Relaxed crystal structures

Pb2GeCl6 (P31m), relaxed in r2SCAN+rVV10:
{"group": "P31m", "cell": {"a": 7.693, "c": 4.413}, "sites": [["Ge", "1a", 0, 0, 0.3], ["Pb", "2b", "1/3", "2/3", 0.0899], ["Cl", "3c", 0.2463, 0, -0.0336], ["Cl", "3c", 0.5827, 0, 0.4822]]}

Pb2GaCl7 (P31m), relaxed in r2SCAN+rVV10:
{"group": "P31m", "cell": {"a": 7.651, "c": 5.889}, "sites": [["Pb", "2b", "1/3", "2/3", 0.218], ["Ga", "1a", 0, 0, 0.1063], ["Cl", "1a", 0, 0, 0.4655], ["Cl", "3c", 0.2662, 0, -0.0389], ["Cl", "3c", 0.5402, 0, 0.4823]]}
